Relaxed surfaces of BaY2Se3 (P-3m1)

Miller indices refer to the conventional cell with roughly a = 4.2 Å, c = 10.7 Å. A slab's termination, or an adsorbate's site, needn't be the most stable one. Unless it was free, the lattice is the bulk crystal's, which may come from another functional.

A (10-12) slab (3 Ba, 9 Se and 6 Y atoms), relaxed in RPBE:
18
Lattice="4.2667 0 0 0 13.0375 0 0 0 22.2992" pbc="T T F"
Se 2.133 6.28 7.837
Ba 0 8.882 7.919
Se 2.133 11.389 8.029
Se 2.133 2.333 8.094
Y 0 0.325 8.443
Y 0 4.32 8.432
Se 0 0.235 11.15
Ba 2.133 6.754 11.15
Se 0 9.23 11.067
Y 2.133 11.285 11.131
Y 2.133 2.222 11.168
Se 0 4.277 11.232
Y 0 0.145 13.857
Y 0 9.188 13.867
Se 2.133 11.175 14.205
Se 2.133 2.119 14.27
Ba 0 4.626 14.38
Se 2.133 7.228 14.462

A (10-12) slab with H2O added as an adsorbate (6 Ba, 2 H, 1 O, 18 Se and 12 Y atoms), relaxed in RPBE with the first 20 atoms held:
39
Lattice="8.5334 0 0 0 13.0375 0 0 0 22.2992" pbc="T T F"
Se 2.133 6.28 6.587
Se 6.4 6.28 6.587
Ba 0 8.882 6.669
Ba 4.267 8.882 6.669
Se 2.133 2.333 6.844
Se 6.4 2.333 6.844
Se 2.133 11.389 6.779
Se 6.4 11.389 6.779
Y 0 0.325 7.193
Y 4.267 0.325 7.193
Y 0 4.32 7.182
Y 4.267 4.32 7.182
Se 0 0.235 9.9
Se 4.267 0.235 9.9
Y 2.133 2.222 9.918
Y 6.4 2.222 9.918
Ba 2.133 6.754 9.9
Ba 6.4 6.754 9.9
Se 0 4.277 9.982
Se 4.267 4.277 9.982
Se 0 9.224 9.842
Se 4.267 9.23 9.816
Y 2.129 11.292 9.868
Y 6.404 11.292 9.868
Y 0 0.156 12.604
Y 4.267 0.169 12.602
Y 4.267 9.206 12.614
Y 0 9.252 12.697
Se 2.153 11.196 12.941
Se 6.38 11.196 12.941
Se 2.131 2.121 13.029
Se 6.403 2.121 13.029
Ba 0 4.586 13.118
Ba 4.267 4.588 13.13
Se 2.161 7.21 13.222
Se 6.372 7.21 13.222
O 0 8.942 15.224
H 0.773 8.338 15.254
H 7.76 8.338 15.254
